Relaxed point defects in MoReN (P63mc)

Each is one defect in a periodic cell, named by the atoms that it adds and removes. Nearby atoms may have rearranged, and its site needn't be the most stable one. Unless it was free, the lattice is the bulk crystal's, which may come from another functional.

Cu in place of one Mo atom (CuMo23N24Re24), relaxed in r2SCAN:
72
Lattice="-8.5646 -4.9448 0 8.5646 -4.9448 0 0 0 9.8999" pbc="T T T"
Cu -7.134 -4.119 0.872
Mo -1.405 -9.055 1.038
Mo -5.723 -6.579 1.038
Mo -2.866 -6.583 1.037
Mo 0.006 -6.612 1.038
Mo 2.856 -6.612 1.038
Mo -4.298 -4.11 1.038
Mo -1.424 -4.119 1.038
Mo 1.431 -4.135 1.037
Mo 4.286 -4.119 1.038
Mo -2.837 -1.638 1.037
Mo 0.02 -1.634 1.038
N -2.858 -8.232 2.469
N -4.295 -5.758 2.471
N -1.434 -5.765 2.469
N 1.431 -5.785 2.471
N 4.295 -5.765 2.469
N -2.845 -3.287 2.469
N 0.006 -3.304 2.469
N 2.856 -3.304 2.469
N -1.408 -0.813 2.471
N -0.036 -8.217 2.567
N -5.667 -3.272 2.568
N 1.431 -0.868 2.567
Re -7.134 -4.119 3.777
Re -1.439 -9.054 3.856
Re -2.862 -6.585 3.855
Re -0.012 -6.583 3.856
Re 2.874 -6.583 3.856
Re -4.264 -4.109 3.856
Re -1.424 -4.119 3.856
Re 1.431 -4.13 3.855
Re 4.286 -4.119 3.856
Re 0.004 -1.664 3.856
Re 2.858 -1.664 3.856
Re -2.841 -1.64 3.855
Mo -2.856 -8.232 5.993
Mo -0.001 -8.237 5.961
Mo -4.286 -5.763 5.991
Mo -1.432 -5.766 5.993
Mo 1.431 -5.776 5.991
Mo 4.294 -5.766 5.993
Mo -5.702 -3.292 5.961
Mo -2.847 -3.288 5.993
Mo 0.007 -3.302 5.993
Mo 2.855 -3.302 5.993
Mo -1.417 -0.818 5.991
Mo 1.431 -0.827 5.961
N -1.415 -9.05 7.428
N -2.861 -6.586 7.443
N -0.003 -6.606 7.428
N 2.865 -6.606 7.428
N -7.134 -4.119 7.382
N -4.288 -4.105 7.428
N -1.424 -4.119 7.438
N 1.431 -4.13 7.444
N 4.286 -4.119 7.438
N -2.842 -1.641 7.443
N 0.02 -1.645 7.428
N 2.842 -1.645 7.428
Re -2.852 -8.238 8.811
Re 0.015 -8.246 8.772
Re -7.134 -5.754 8.772
Re -4.298 -5.756 8.812
Re -1.426 -5.767 8.811
Re 1.431 -5.789 8.812
Re 4.288 -5.767 8.811
Re -5.718 -3.301 8.772
Re -2.85 -3.293 8.811
Re 0.004 -3.296 8.811
Re 2.857 -3.296 8.811
Re -1.405 -0.811 8.812

Cu in place of one Re atom (CuMo24N24Re23), relaxed in r2SCAN:
72
Lattice="-8.5646 -4.9448 0 8.5646 -4.9448 0 0 0 9.8999" pbc="T T T"
Mo -1.436 -9.056 1.036
Mo -2.864 -6.588 1.031
Mo -0.012 -6.591 1.036
Mo 2.867 -6.591 1.036
Mo -4.274 -4.111 1.036
Mo -1.427 -4.121 1.034
Mo 1.427 -4.132 1.031
Mo 4.282 -4.121 1.034
Mo 0.004 -1.66 1.036
Mo 2.851 -1.66 1.036
Mo -2.845 -1.643 1.031
Mo -7.137 -4.121 1.139
N -0.054 -8.21 2.394
N -5.655 -3.265 2.394
N 1.427 -0.887 2.394
N -2.862 -8.233 2.474
N -4.29 -5.765 2.497
N -1.438 -5.767 2.474
N 1.427 -5.778 2.497
N 4.293 -5.767 2.474
N -2.848 -3.289 2.474
N 0.003 -3.307 2.474
N 2.852 -3.307 2.474
N -1.42 -0.82 2.497
Re -1.426 -9.062 3.851
Re -2.855 -6.593 3.851
Re -0.002 -6.596 3.851
Re 2.857 -6.596 3.851
Re -4.284 -4.117 3.851
Re -1.427 -4.121 3.852
Re 1.427 -4.121 3.851
Re 4.282 -4.121 3.852
Re -2.855 -1.648 3.851
Re 0.004 -1.648 3.851
Re 2.851 -1.648 3.851
Cu -7.137 -4.121 3.953
Mo -2.855 -8.238 5.981
Mo 0.011 -8.248 6.005
Mo -7.137 -5.756 6.005
Mo -4.291 -5.764 5.966
Mo -1.43 -5.77 5.981
Mo 1.427 -5.779 5.966
Mo 4.285 -5.77 5.981
Mo -5.721 -3.303 6.005
Mo -2.855 -3.293 5.981
Mo 0.003 -3.298 5.981
Mo 2.852 -3.298 5.981
Mo -1.419 -0.819 5.966
N -1.421 -9.058 7.422
N -2.862 -6.589 7.421
N -0.003 -6.602 7.422
N 2.858 -6.602 7.422
N -4.288 -4.113 7.422
N -1.427 -4.121 7.432
N 1.427 -4.129 7.421
N 4.282 -4.121 7.432
N -2.847 -1.644 7.421
N 0.009 -1.647 7.422
N 2.846 -1.647 7.422
N -7.137 -4.121 7.465
Re -2.856 -8.238 8.797
Re -0.002 -8.24 8.823
Re -4.289 -5.765 8.789
Re -1.431 -5.77 8.797
Re 1.427 -5.777 8.789
Re 4.286 -5.77 8.797
Re -5.708 -3.295 8.823
Re -2.854 -3.293 8.797
Re 0.003 -3.3 8.797
Re 2.852 -3.3 8.797
Re -1.421 -0.82 8.789
Re 1.427 -0.826 8.823

Cu in place of one N atom (CuMo24N23Re24), relaxed in r2SCAN:
72
Lattice="-8.5646 -4.9448 0 8.5646 -4.9448 0 0 0 9.8999" pbc="T T T"
Mo 0.003 -6.485 0.944
Mo -7.042 -4.172 0.944
Mo 7.049 -4.172 0.943
Mo -2.84 -6.598 1.043
Mo 2.847 -6.598 1.043
Mo -4.257 -4.127 1.037
Mo -1.428 -4.096 1.037
Mo 1.435 -4.096 1.037
Mo 4.264 -4.127 1.037
Mo -2.869 -1.661 1.037
Mo 2.876 -1.661 1.037
Mo 0.003 -1.633 1.043
Cu 0.003 -8.239 2.429
N -7.11 -5.764 2.485
N -4.263 -5.776 2.483
N 4.27 -5.776 2.483
N 7.117 -5.764 2.485
N -1.41 -5.748 2.485
N 1.417 -5.748 2.485
N -5.697 -3.316 2.485
N -2.851 -3.294 2.482
N 0.004 -3.276 2.483
N 2.858 -3.295 2.482
N 5.704 -3.316 2.485
Re -2.837 -6.6 3.848
Re 2.844 -6.6 3.849
Re 0.003 -1.629 3.849
Re 0.003 -6.496 3.943
Re -7.051 -4.167 3.943
Re 7.058 -4.166 3.943
Re -4.261 -4.123 3.852
Re -1.429 -4.101 3.851
Re 1.436 -4.101 3.852
Re 4.268 -4.123 3.851
Re -2.864 -1.66 3.852
Re 2.871 -1.66 3.851
Mo 0.004 -8.239 5.999
Mo -4.274 -5.77 5.985
Mo 4.281 -5.77 5.985
Mo -1.43 -5.75 6.003
Mo 1.437 -5.75 6.003
Mo -5.688 -3.298 6.003
Mo -2.851 -3.295 5.987
Mo 0.004 -3.289 5.985
Mo 2.858 -3.295 5.987
Mo 5.695 -3.298 6.003
Mo -1.436 -0.836 6.003
Mo 1.443 -0.836 6.003
N -5.688 -6.596 7.429
N -2.845 -6.594 7.424
N 0.004 -6.577 7.431
N 2.852 -6.594 7.424
N 5.695 -6.596 7.429
N -7.122 -4.125 7.431
N -4.266 -4.132 7.429
N -1.419 -4.101 7.429
N 1.426 -4.101 7.429
N 4.273 -4.132 7.429
N 7.129 -4.125 7.43
N 0.003 -1.639 7.424
Re 0.003 -8.239 8.778
Re -4.272 -5.771 8.803
Re -1.432 -5.753 8.783
Re 1.439 -5.753 8.783
Re 4.279 -5.771 8.803
Re -5.69 -3.295 8.783
Re -2.851 -3.295 8.802
Re 0.004 -3.287 8.803
Re 2.858 -3.295 8.802
Re 5.697 -3.295 8.783
Re -1.432 -0.836 8.783
Re 1.439 -0.836 8.783
